Relaxed structures: C2/m Gd3BiO3(100) on P31c Si3N4(10-10)

2 cells of Gd3BiO3(100) on 2 of Si3N4(10-10), with [010] along [1-210]; the film is strained by −1.6% and −4.8% in the plane and +1.9% along its normal. The learned potential PET-MAD placed the film on the substrate, for up to three pairs of terminations. DFT then relaxed up to 6 Å on each side of the interface, with the rest of the substrate held and the rest of the film rigid, and the same atoms of each slab alone.

The interface (16 Bi, 48 Gd, 96 N, 48 O and 72 Si atoms), relaxed in r2SCAN+rVV10:
280
Lattice="0 7.7442 0 -11.2272 0 0 0 0 56" pbc="T T F"
Si -5.657 0.753 6.815
Si -0.044 0.753 6.815
N -9.63 1.053 6.957
N -4.016 1.053 6.957
N -9.039 3.832 7.092
N -3.425 3.832 7.092
N -6.952 1.631 7.287
N -1.338 1.631 7.287
N -11.148 6.882 7.306
N -5.534 6.882 7.306
Si -8.588 2.337 7.439
Si -2.974 2.337 7.439
N -8.276 6.314 7.663
N -2.663 6.314 7.663
Si -9.547 7.311 7.917
Si -3.933 7.311 7.917
Si -8.569 4.718 8.407
Si -2.955 4.718 8.407
Si -6.773 6.425 8.426
Si -1.159 6.425 8.426
Si -6.821 1.581 9.105
Si -1.208 1.581 9.105
N -6.881 4.861 9.102
N -1.267 4.861 9.102
N -8.334 2.305 9.256
N -2.721 2.305 9.256
N -11.06 2.429 9.594
N -5.447 2.429 9.594
N -9.642 7.73 9.587
N -6.766 7.704 9.6
N -4.028 7.73 9.587
N -1.152 7.704 9.6
N -9.76 4.974 9.72
N -4.146 4.974 9.72
Si -5.645 4.106 10.032
Si -0.031 4.106 10.032
Si -9.627 1.611 10.118
Si -4.014 1.611 10.118
Si -9.611 6.413 10.67
Si -3.997 6.413 10.67
Si -6.785 7.4 11.273
Si -1.172 7.4 11.273
N -11.004 6.506 11.692
N -8.209 6.502 11.669
N -5.39 6.506 11.692
N -2.595 6.502 11.669
N -9.697 1.687 11.839
N -4.083 1.687 11.839
N -5.929 3.872 11.764
N -0.316 3.872 11.764
N -6.89 1.158 12.144
N -1.277 1.158 12.144
Si -5.615 2.301 12.415
Si -0.001 2.301 12.415
Si -5.615 5.221 12.799
Si -0.001 5.221 12.799
Si -8.422 1.349 12.964
Si -2.808 1.349 12.964
Si -8.422 6.173 13.348
Si -2.808 6.173 13.348
N -9.697 5.03 13.619
N -4.083 5.03 13.619
N -6.89 5.559 13.924
N -1.277 5.559 13.924
N -8.736 0 13.999
N -3.123 0 13.999
N -8.203 2.628 14.122
N -2.589 2.628 14.122
N -11.009 2.664 14.101
N -5.396 2.664 14.101
Si -9.587 3.558 14.535
Si -3.973 3.558 14.535
Si -6.78 2.557 15.114
Si -1.166 2.557 15.114
Si -8.422 0.222 15.685
Si -2.808 0.222 15.685
Si -6.78 5.501 15.657
Si -1.166 5.501 15.657
N -6.89 1.028 15.93
N -1.277 1.028 15.93
N -9.584 3.872 16.235
N -6.777 3.872 16.235
N -3.97 3.872 16.235
N -1.163 3.872 16.235
N -8.203 6.324 16.214
N -2.589 6.324 16.214
N -11.009 6.324 16.256
N -5.396 6.324 16.256
N -9.697 1.028 16.54
N -4.083 1.028 16.54
Si -5.615 0.222 16.785
Si -0.001 0.222 16.785
Si -9.587 5.501 16.813
Si -3.973 5.501 16.813
Si -9.587 2.557 17.356
Si -3.973 2.557 17.356
Si -6.78 3.558 17.934
Si -1.166 3.558 17.934
N -11.009 2.628 18.348
N -5.396 2.628 18.348
N -8.203 2.664 18.369
N -2.589 2.664 18.369
N -5.929 0 18.471
N -0.316 0 18.471
N -9.697 5.559 18.546
N -4.083 5.559 18.546
N -6.89 5.03 18.851
N -1.277 5.03 18.851
Si -5.615 6.173 19.121
Si -0.001 6.173 19.121
Si -5.615 1.349 19.506
Si -0.001 1.349 19.506
Si -8.422 5.221 19.671
Si -2.808 5.221 19.671
Si -8.422 2.301 20.055
Si -2.808 2.301 20.055
N -9.697 1.158 20.326
N -4.083 1.158 20.326
N -6.867 1.726 20.634
N -1.257 1.714 20.642
N -8.713 3.884 20.74
N -3.108 3.885 20.743
N -11.024 6.507 20.802
N -8.192 6.504 20.79
N -5.403 6.507 20.808
N -2.587 6.508 20.801
Si -9.594 7.397 21.192
Si -3.983 7.406 21.22
Si -6.8 6.43 21.819
Si -1.191 6.437 21.816
Si -6.803 1.643 22.357
Si -1.191 1.639 22.367
Si -8.436 4.113 22.455
Si -2.843 4.124 22.461
N -6.945 4.989 22.797
N -1.34 4.987 22.773
N -6.81 0.02 22.885
N -1.207 0.006 22.92
N -8.234 2.447 22.892
N -2.619 2.457 22.898
N -9.604 7.697 22.85
N -3.96 7.72 22.896
N -11.111 2.356 23.221
N -5.52 2.354 23.244
Si -9.576 1.555 23.402
Si -3.981 1.599 23.419
N -9.681 4.889 23.369
N -4.061 4.901 23.418
Si -0.103 4.677 23.985
Si -5.733 4.728 24.078
Si -9.571 6.468 24.07
Si -3.964 6.48 24.117
Si -1.154 7.332 24.598
Si -6.795 7.364 24.57
N -11.111 6.267 24.869
N -5.504 6.33 24.867
Si -0.076 2.24 25.01
Si -5.751 2.281 25.035
N -9.735 1.521 25.126
N -8.332 6.905 25.114
N -4.099 1.65 25.162
N -2.727 6.921 25.238
N -0.487 3.791 25.392
N -6.116 3.825 25.466
N -6.806 1.041 25.61
N -1.162 1.05 25.599
Si -2.87 0.791 25.919
Si -8.558 0.701 26.079
Gd -0.055 4.781 27.395
O -3.067 0.872 27.518
O -3.758 4.732 27.51
Gd -6.038 4.737 27.74
Gd -6.266 0.894 28.13
Bi -8.842 2.889 28.056
Bi -8.841 6.69 28.117
Gd -0.16 0.917 28.223
Gd -3.192 2.945 28.523
Gd -3.195 6.544 28.491
O -0.942 3.031 28.572
O -0.942 6.559 28.552
O -5.381 2.787 28.7
O -5.379 6.746 28.684
O -6.577 4.775 30.161
O -6.642 0.901 30.3
O -10.981 0.913 30.484
Gd -8.755 0.908 30.827
Gd -8.695 4.757 30.76
Gd -5.842 2.864 31.041
Gd -0.706 2.92 31.003
Gd -5.842 6.682 31.037
Gd -0.714 6.652 31.001
Bi -3.19 0.903 31.096
O -10.839 4.788 31.209
Bi -3.207 4.779 31.154
O -8.245 2.852 31.807
O -8.247 6.704 31.798
O -0.671 2.841 33.25
O -0.671 6.714 33.25
Bi -5.763 0.915 33.949
Gd -3.091 2.889 33.947
Bi -5.763 4.787 33.949
Gd -3.091 6.761 33.947
Gd -8.217 2.842 34.046
Gd -8.217 6.714 34.046
Gd -0.247 0.886 34.313
Gd -0.247 4.758 34.313
O -9.251 0.908 34.456
O -9.251 4.779 34.456
O -2.344 0.936 34.769
O -2.344 4.808 34.769
O -3.604 2.839 36.188
O -3.604 6.711 36.188
O -7.927 2.868 36.494
O -7.927 6.74 36.494
Gd -5.703 2.891 36.634
Gd -5.703 6.763 36.634
Gd -8.96 0.931 36.905
Gd -8.96 4.803 36.905
Gd -2.86 0.887 37.007
Bi -0.188 2.87 37.001
Gd -2.86 4.76 37.007
Bi -0.188 6.742 37.001
O -5.282 0.936 37.703
O -5.282 4.809 37.703
O -8.893 0.906 39.151
O -8.893 4.778 39.151
Gd -0.085 0.953 39.849
Gd -0.085 4.825 39.849
Gd -5.212 0.906 39.948
Bi -2.757 2.851 39.851
Gd -5.212 4.778 39.948
Bi -2.757 6.723 39.851
Gd -8.468 2.822 40.215
Gd -8.468 6.694 40.215
O -6.245 2.844 40.358
O -6.245 6.716 40.358
O -10.565 2.872 40.671
O -10.565 6.744 40.671
O -0.598 0.903 42.089
O -0.598 4.775 42.089
O -4.921 0.932 42.396
O -4.921 4.804 42.396
Gd -2.697 0.955 42.536
Gd -2.697 4.827 42.536
Gd -5.954 2.867 42.806
Gd -5.954 6.739 42.806
Bi -8.409 0.934 42.903
Gd -11.082 2.823 42.909
Bi -8.409 4.806 42.903
Gd -11.082 6.696 42.909
O -2.276 2.873 43.605
O -2.276 6.745 43.605
O -5.858 2.868 45.05
O -5.858 6.74 45.05
Bi -10.997 0.934 45.716
Gd -8.356 2.867 45.659
Bi -10.997 4.806 45.716
Gd -8.356 6.739 45.659
Gd -2.163 2.871 45.821
Gd -2.163 6.743 45.821
Gd -5.482 0.929 46.12
Gd -5.482 4.801 46.12
O -3.242 0.934 46.354
O -3.242 4.806 46.354
O -7.59 0.933 46.451
O -7.59 4.805 46.451
O -8.839 2.869 47.872
O -8.839 6.741 47.872
O -1.936 2.871 48.266
O -1.936 6.743 48.266
Gd -10.913 2.867 48.508
Gd -10.913 6.739 48.508
Gd -8.142 0.933 48.592
Gd -3.021 0.932 48.574
Gd -8.142 4.805 48.592
Gd -3.021 4.804 48.574
Bi -5.484 2.881 49.098
Bi -5.484 6.753 49.098
O -10.273 0.933 49.333
O -10.273 4.805 49.333

The strained slab of C2/m Gd3BiO3(100) alone (16 Bi, 48 Gd and 48 O atoms), relaxed in r2SCAN+rVV10:
112
Lattice="0 7.7442 0 -11.2272 0 0 0 0 35.84" pbc="T T F"
O -3.959 0.957 6.884
O -3.96 4.829 6.884
Bi -8.733 2.891 7.363
Bi -8.733 6.763 7.363
Gd -11.135 0.955 7.699
Gd -6.141 0.957 7.653
Gd -3.301 2.893 7.735
Gd -11.134 4.828 7.699
Gd -6.142 4.829 7.653
Gd -3.301 6.765 7.735
O -1.044 2.892 8.012
O -1.044 6.763 8.012
O -5.385 2.893 8.415
O -5.385 6.765 8.415
O -6.626 0.957 9.827
O -6.626 4.829 9.827
O -10.984 0.955 9.934
O -10.984 4.828 9.934
Gd -8.744 0.957 10.226
Gd -8.744 4.828 10.227
Gd -0.838 2.891 10.465
Gd -0.839 6.763 10.465
Bi -3.24 0.96 10.587
Gd -5.84 2.893 10.64
Bi -3.24 4.832 10.587
Gd -5.84 6.765 10.64
O -8.367 2.892 11.305
O -8.366 6.765 11.305
O -0.702 2.889 12.743
O -0.702 6.761 12.743
Bi -5.793 0.963 13.442
Gd -3.121 2.937 13.44
Bi -5.793 4.835 13.442
Gd -3.121 6.809 13.44
Gd -8.248 2.89 13.54
Gd -8.248 6.762 13.54
Gd -0.277 0.934 13.806
Gd -0.277 4.806 13.806
O -9.282 0.955 13.949
O -9.282 4.827 13.949
O -2.374 0.984 14.262
O -2.374 4.856 14.262
O -3.634 2.887 15.681
O -3.634 6.759 15.681
O -7.957 2.916 15.987
O -7.957 6.788 15.987
Gd -5.733 2.939 16.127
Gd -5.733 6.811 16.127
Gd -8.99 0.979 16.398
Gd -8.99 4.851 16.398
Gd -2.89 0.935 16.5
Bi -0.218 2.918 16.494
Gd -2.89 4.807 16.5
Bi -0.218 6.79 16.494
O -5.312 0.984 17.197
O -5.312 4.856 17.197
O -8.923 0.953 18.645
O -8.923 4.825 18.645
Gd -0.115 1.001 19.342
Bi -2.787 2.899 19.344
Gd -0.115 4.873 19.342
Bi -2.787 6.771 19.344
Gd -5.242 0.954 19.441
Gd -5.242 4.826 19.441
Gd -8.498 2.87 19.708
Gd -8.498 6.742 19.708
O -6.276 2.891 19.851
O -6.276 6.764 19.851
O -10.595 2.92 20.164
O -10.595 6.792 20.164
O -0.628 0.951 21.582
O -0.628 4.823 21.582
O -4.951 0.98 21.889
O -4.951 4.852 21.889
Gd -2.727 1.003 22.029
Gd -2.727 4.875 22.029
Gd -5.984 2.914 22.3
Gd -5.984 6.787 22.3
Bi -8.44 0.982 22.396
Gd -11.112 2.871 22.402
Bi -8.44 4.854 22.396
Gd -11.112 6.743 22.402
O -2.307 2.92 23.098
O -2.307 6.792 23.098
O -5.888 2.916 24.543
O -5.888 6.788 24.543
Bi -11.027 0.982 25.209
Gd -8.386 2.915 25.152
Bi -11.027 4.854 25.209
Gd -8.386 6.787 25.152
Gd -2.193 2.919 25.314
Gd -2.193 6.791 25.314
Gd -5.513 0.977 25.614
Gd -5.513 4.849 25.614
O -3.272 0.982 25.847
O -3.272 4.854 25.847
O -7.62 0.981 25.944
O -7.62 4.853 25.944
O -8.869 2.917 27.365
O -8.869 6.789 27.365
O -1.966 2.919 27.759
O -1.966 6.791 27.759
Gd -10.944 2.915 28.001
Gd -10.944 6.787 28.001
Gd -8.172 0.981 28.085
Gd -3.051 0.98 28.067
Gd -8.172 4.853 28.085
Gd -3.051 4.852 28.067
Bi -5.514 2.929 28.591
Bi -5.514 6.801 28.591
O -10.303 0.981 28.826
O -10.303 4.853 28.826

The interface (16 Bi, 48 Gd, 96 N, 48 O and 72 Si atoms), relaxed in r2SCAN+rVV10:
280
Lattice="0 7.7442 0 -11.2272 0 0 0 0 57.6" pbc="T T F"
N -10.384 6.242 7.11
N -4.771 6.242 7.11
N -9.709 1.291 7.293
N -4.096 1.291 7.293
N -8.443 3.973 7.691
N -2.829 3.973 7.691
Si -10.549 0.008 7.801
Si -4.936 0.008 7.801
Si -9.388 5.329 7.993
Si -3.775 5.329 7.993
Si -9.474 2.566 8.302
Si -3.86 2.566 8.302
Si -7.068 3.574 8.96
Si -1.454 3.574 8.96
N -11.09 2.799 9.198
N -5.476 2.799 9.198
N -5.782 0 9.344
N -0.168 0 9.344
N -8.212 2.407 9.5
N -2.599 2.407 9.5
N -9.683 5.553 9.667
N -4.07 5.553 9.667
N -6.954 5.07 9.865
N -1.34 5.07 9.865
Si -5.631 6.179 10.121
Si -0.017 6.179 10.121
Si -5.647 1.431 10.388
Si -0.034 1.431 10.388
Si -8.431 5.232 10.784
Si -2.817 5.232 10.784
Si -8.442 2.238 11.15
Si -2.828 2.238 11.15
N -9.784 1.181 11.362
N -4.171 1.181 11.362
N -6.88 1.651 11.649
N -1.266 1.651 11.649
N -8.733 3.848 11.754
N -3.12 3.848 11.754
N -11.046 6.541 11.808
N -5.433 6.541 11.808
N -8.233 6.516 11.903
N -2.62 6.516 11.903
Si -9.64 7.454 12.265
Si -4.027 7.454 12.265
Si -6.78 6.429 12.85
Si -1.166 6.429 12.85
Si -6.78 1.629 13.393
Si -1.166 1.629 13.393
Si -8.422 4.094 13.422
Si -2.808 4.094 13.422
N -6.89 4.9 13.666
N -1.277 4.9 13.666
N -9.584 0 13.971
N -6.777 0 13.971
N -3.97 0 13.971
N -1.163 0 13.971
N -11.009 2.452 13.992
N -8.203 2.452 13.95
N -5.396 2.452 13.992
N -2.589 2.452 13.95
N -9.697 4.9 14.276
N -4.083 4.9 14.276
Si -9.587 1.629 14.549
Si -3.973 1.629 14.549
Si -5.615 4.094 14.521
Si -0.001 4.094 14.521
Si -9.587 6.429 15.093
Si -3.973 6.429 15.093
Si -6.78 7.431 15.671
Si -1.166 7.431 15.671
N -11.009 6.5 16.084
N -8.203 6.536 16.105
N -5.396 6.5 16.084
N -2.589 6.536 16.105
N -5.929 3.872 16.207
N -0.316 3.872 16.207
N -9.697 1.687 16.282
N -4.083 1.687 16.282
N -6.89 1.158 16.587
N -1.277 1.158 16.587
Si -5.615 2.301 16.858
Si -0.001 2.301 16.858
Si -5.615 5.221 17.242
Si -0.001 5.221 17.242
Si -8.422 1.349 17.407
Si -2.808 1.349 17.407
Si -8.422 6.173 17.791
Si -2.808 6.173 17.791
N -9.697 5.03 18.062
N -4.083 5.03 18.062
N -8.736 0 18.442
N -3.123 0 18.442
N -6.89 5.559 18.367
N -1.277 5.559 18.367
N -11.009 2.664 18.544
N -5.396 2.664 18.544
N -8.203 2.628 18.565
N -2.589 2.628 18.565
Si -9.587 3.558 18.978
Si -3.973 3.558 18.978
Si -6.78 2.557 19.557
Si -1.166 2.557 19.557
Si -8.422 0.222 20.128
Si -2.808 0.222 20.128
Si -6.78 5.501 20.1
Si -1.166 5.501 20.1
N -6.89 1.028 20.373
N -1.277 1.028 20.373
N -9.584 3.872 20.678
N -6.777 3.872 20.678
N -3.97 3.872 20.678
N -1.163 3.872 20.678
N -11.009 6.324 20.699
N -8.203 6.324 20.657
N -5.396 6.324 20.699
N -2.589 6.324 20.657
N -9.697 1.028 20.983
N -4.083 1.028 20.983
Si -5.615 0.222 21.228
Si -0.001 0.222 21.228
Si -9.587 5.501 21.256
Si -3.973 5.501 21.256
Si -9.586 2.553 21.833
Si -3.997 2.561 21.763
Si -6.806 3.581 22.389
Si -1.137 3.561 22.361
N -5.421 2.637 22.737
N -2.58 2.683 22.721
N -11.018 2.612 22.834
N -0.288 0.002 22.942
N -8.22 2.683 22.879
N -5.975 7.722 22.896
N -4.074 5.529 22.974
N -9.663 5.554 23.006
N -6.88 5.037 23.328
N -1.234 5.018 23.283
Si -11.185 6.171 23.585
Si -5.589 6.168 23.575
Si -5.657 1.357 23.875
Si -0.024 1.342 24.021
Si -2.777 5.217 24.071
Si -8.391 5.28 24.185
Si -2.86 2.276 24.335
N -4.099 1.14 24.545
Si -8.397 2.357 24.605
N -9.716 1.222 24.866
N -1.413 1.661 25.11
N -6.794 1.783 25.099
N -3.074 3.823 25.111
N -5.281 6.499 25.239
N -2.507 6.497 25.154
N -8.689 3.939 25.268
N -10.939 6.511 25.282
N -8.12 6.623 25.274
Si -3.863 7.489 25.584
Si -9.547 7.465 25.744
Si -1.138 6.351 26.247
Si -6.658 6.466 26.296
Si -2.122 1.004 26.64
Si -2.199 3.711 26.55
Si -6.559 1.626 26.841
Si -8.191 4.004 26.945
N -1.302 4.918 27.141
N -6.911 5.078 27.246
N -6.318 0.019 27.352
N -8.008 2.365 27.405
N -1.209 7.597 27.403
N -2.51 2.407 27.571
O -5.403 2.354 27.878
Bi -9.533 0.184 28.498
O -3.896 6.108 28.722
Gd -4.26 0.501 28.873
Gd -4.226 4.041 29.12
Bi -9.836 4.608 29.084
Gd -1.556 6.168 29.283
Gd -6.933 6.258 29.326
Gd -0.977 2.253 29.385
Gd -7.158 2.36 29.552
O -2.199 0.518 29.965
O -2.132 4.068 29.953
O -6.187 4.257 30.142
O -6.103 0.471 30.164
O -7.642 6.273 31.542
O -0.774 6.215 31.618
O -7.735 2.318 31.678
O -0.665 2.288 31.685
Gd -9.79 6.211 31.972
Gd -1.893 0.381 32.229
Gd -1.838 4.263 32.226
Gd -9.782 2.372 32.3
Gd -6.689 0.383 32.38
Bi -4.257 2.377 32.362
Gd -6.751 4.335 32.369
Bi -4.222 6.177 32.449
O -9.568 0.35 33.118
O -9.533 4.376 33.132
O -1.733 0.403 34.551
O -1.733 4.275 34.551
Gd -4.152 0.451 35.248
Gd -4.152 4.323 35.248
Gd -9.279 0.404 35.347
Bi -6.824 2.348 35.25
Gd -9.279 4.276 35.347
Bi -6.824 6.22 35.25
Gd -1.308 2.32 35.614
Gd -1.308 6.192 35.614
O -10.312 2.341 35.757
O -10.312 6.213 35.757
O -3.405 2.37 36.071
O -3.405 6.242 36.071
O -4.665 0.401 37.489
O -4.665 4.273 37.489
O -8.988 0.429 37.795
O -8.988 4.301 37.795
Gd -6.764 0.453 37.935
Gd -6.764 4.325 37.935
Gd -10.021 2.364 38.206
Gd -10.021 6.236 38.206
Bi -1.249 0.431 38.303
Gd -3.921 2.321 38.308
Bi -1.249 4.303 38.303
Gd -3.921 6.193 38.308
O -6.343 2.37 39.005
O -6.343 6.242 39.005
O -9.954 2.339 40.453
O -9.954 6.211 40.453
Gd -1.146 2.387 41.15
Gd -1.146 6.259 41.15
Bi -3.818 0.412 41.152
Gd -6.273 2.34 41.249
Bi -3.818 4.284 41.152
Gd -6.273 6.212 41.249
Gd -9.529 0.384 41.516
Gd -9.529 4.256 41.516
O -7.307 0.405 41.659
O -7.307 4.277 41.659
O -0.399 0.434 41.972
O -0.399 4.306 41.972
O -1.659 2.337 43.39
O -1.659 6.209 43.39
O -5.982 2.365 43.697
O -5.982 6.238 43.697
Gd -3.758 2.389 43.837
Gd -3.758 6.261 43.837
Gd -7.016 0.428 44.108
Gd -7.016 4.3 44.108
Gd -0.916 0.385 44.21
Bi -9.471 2.367 44.204
Gd -0.916 4.257 44.21
Bi -9.471 6.239 44.204
O -3.338 0.434 44.906
O -3.338 4.306 44.906
O -6.919 0.429 46.351
O -6.919 4.301 46.351
Gd -9.417 0.428 46.96
Bi -0.831 2.368 47.017
Gd -9.417 4.3 46.96
Bi -0.831 6.24 47.017
Gd -3.224 0.433 47.123
Gd -3.224 4.305 47.123
Gd -6.544 2.363 47.422
Gd -6.544 6.235 47.422
O -4.303 2.368 47.655
O -4.303 6.24 47.655
O -8.651 2.366 47.752
O -8.651 6.238 47.752
O -9.9 0.431 49.173
O -9.9 4.303 49.173
O -2.997 0.432 49.567
O -2.997 4.304 49.567
Gd -0.747 0.429 49.809
Gd -0.747 4.301 49.809
Gd -9.203 2.366 49.893
Gd -4.082 2.366 49.875
Gd -9.203 6.239 49.893
Gd -4.082 6.238 49.875
Bi -6.545 0.443 50.399
Bi -6.545 4.315 50.399
O -0.107 2.367 50.634
O -0.107 6.239 50.634
